Relaxed surfaces of Bi4Te3 (R-3m)

Miller indices refer to the conventional cell with roughly a = 4.5 Å, c = 42.9 Å. A slab's termination, or an adsorbate's site, needn't be the most stable one. Unless it was free, the lattice is the bulk crystal's, which may come from another functional.

A (0001) slab (4 Bi and 3 Te atoms), relaxed in r2SCAN+D4 with the first 3 atoms held:
7
Lattice="4.4529 0 0 -2.2264 3.8563 0 0 0 26.109" pbc="T T F"
Te 2.226 1.285 11.481
Bi 0 0 13.179
Te 0 2.571 15.18
Bi 0 0 7.205
Bi 0 2.571 8.848
Bi 2.226 1.285 17.218
Te 0 0 18.888

A (10-17) slab (16 Bi and 12 Te atoms), relaxed in r2SCAN+D4:
28
Lattice="4.4529 0 0 -2.2264 16.8578 0 0 0 24.6426" pbc="T T F"
Te 2.226 3.864 7.169
Bi 0 5.81 7.419
Te 2.226 8.431 7.398
Bi 0 10.842 7.432
Te 2.226 12.884 7.616
Bi 0 0.961 7.743
Bi 0 15.734 7.874
Bi 2.226 8.2 10.309
Te 0 6.062 10.393
Te 0 10.597 10.548
Bi 0 1.215 10.741
Bi 2.226 12.961 10.744
Bi 2.226 3.277 10.787
Te 0 15.104 10.798
Te 2.226 8.32 13.844
Bi 2.226 3.289 13.856
Bi 0 5.351 13.902
Bi 0 10.463 13.899
Te 2.226 12.827 14.095
Te 0 0.504 14.25
Bi 0 15.224 14.334
Bi 2.226 7.69 16.768
Bi 0 5.605 16.9
Te 0 10.54 17.026
Bi 0 0.757 17.223
Bi 2.226 12.582 17.21
Te 0 14.993 17.245
Te 2.226 2.703 17.473

A (1 0 -1 10) slab (16 Bi and 12 Te atoms), relaxed in r2SCAN+D4 with the first 10 atoms held:
28
Lattice="4.4529 0 0 0 19.1952 0 0 0 25.1248" pbc="T T F"
Te 2.226 5.587 11.032
Bi 0 3.465 11.214
Te 2.226 1.118 11.599
Bi 0 17.967 11.985
Te 2.226 15.845 12.167
Bi 0 13.048 12.958
Bi 2.226 10.966 13.105
Te 0 8.169 13.896
Bi 2.226 6.048 14.078
Te 0 3.701 14.463
Bi 0 7.731 7.492
Bi 2.226 5.714 7.962
Te 0 2.855 8.238
Bi 2.226 0.722 8.599
Te 0 17.672 8.91
Bi 2.226 15.169 9.101
Te 0 13.241 9.291
Bi 2.226 10.568 10.098
Bi 0 8.529 10.395
Bi 2.226 1.264 14.964
Te 0 18.407 15.157
Bi 2.226 15.707 15.365
Bi 0 13.727 15.896
Te 2.226 10.841 16.747
Bi 0 8.867 16.794
Te 2.226 6.29 17.106
Bi 0 4.032 17.541
Te 2.226 1.897 17.836

A (1 0 -1 10) slab (16 Bi and 12 Te atoms), relaxed in r2SCAN+D4 with the first 10 atoms held:
28
Lattice="4.4529 0 0 0 19.1952 0 0 0 25.1248" pbc="T T F"
Te 2.226 5.587 11.032
Bi 0 3.465 11.214
Te 2.226 1.118 11.599
Bi 0 17.967 11.985
Te 2.226 15.845 12.167
Bi 0 13.048 12.958
Bi 2.226 10.966 13.105
Te 0 8.169 13.896
Bi 2.226 6.048 14.078
Te 0 3.701 14.463
Bi 0 7.721 7.487
Bi 2.226 5.706 7.947
Te 0 2.825 8.217
Bi 2.226 0.722 8.569
Te 0 17.647 8.913
Bi 2.226 15.172 9.138
Te 0 13.234 9.379
Bi 2.226 10.532 10.1
Bi 0 8.495 10.402
Bi 2.226 1.288 14.947
Te 0 18.428 15.152
Bi 2.226 15.713 15.355
Bi 0 13.736 15.901
Te 2.226 10.831 16.741
Bi 0 8.856 16.799
Te 2.226 6.291 17.114
Bi 0 4.031 17.557
Te 2.226 1.91 17.837

A (10-14) slab (32 Bi and 24 Te atoms), relaxed in r2SCAN+D4:
56
Lattice="8.9057 0 0 0 15.1545 0 0 0 28.9702" pbc="T T F"
Te 0 14.916 7.208
Bi 2.083 1.929 7.737
Bi 6.823 1.929 7.737
Te 0 3.952 8.073
Te 4.453 4.036 8.361
Bi 2.209 6.864 9.138
Bi 6.697 6.864 9.138
Bi 0 8.931 9.543
Bi 4.453 8.863 9.546
Te 2.244 11.882 9.544
Te 6.661 11.882 9.544
Bi 0 13.805 10.012
Bi 4.453 13.72 10.173
Te 2.2 1.196 10.739
Te 6.706 1.196 10.739
Bi 4.453 3.474 11.212
Bi 0 3.477 11.348
Te 2.227 5.598 11.858
Te 6.678 5.598 11.858
Bi 0 8.523 12.53
Bi 4.453 8.484 12.567
Bi 2.238 10.526 12.993
Bi 6.668 10.526 12.993
Te 4.453 13.433 13.171
Te 0 13.472 13.292
Bi 2.194 0.296 13.782
Bi 6.712 0.296 13.782
Te 0 2.636 14.292
Te 4.453 2.598 14.679
Bi 2.259 4.937 15.188
Bi 6.647 4.937 15.188
Te 4.453 6.916 15.678
Te 0 6.955 15.799
Bi 2.215 9.862 15.977
Bi 6.691 9.862 15.977
Bi 0 11.904 16.403
Bi 4.453 11.865 16.44
Te 2.225 14.791 17.112
Te 6.68 14.791 17.112
Bi 4.453 1.756 17.622
Bi 0 1.76 17.758
Te 2.253 4.038 18.231
Te 6.653 4.038 18.231
Bi 0 6.668 18.798
Bi 4.453 6.583 18.958
Te 2.209 8.506 19.426
Te 6.697 8.506 19.426
Bi 0 11.525 19.424
Bi 4.453 11.457 19.427
Bi 2.244 13.524 19.832
Bi 6.662 13.524 19.832
Te 0 1.197 20.609
Te 4.453 1.282 20.897
Bi 2.37 3.305 21.234
Bi 6.536 3.305 21.234
Te 4.453 5.472 21.762
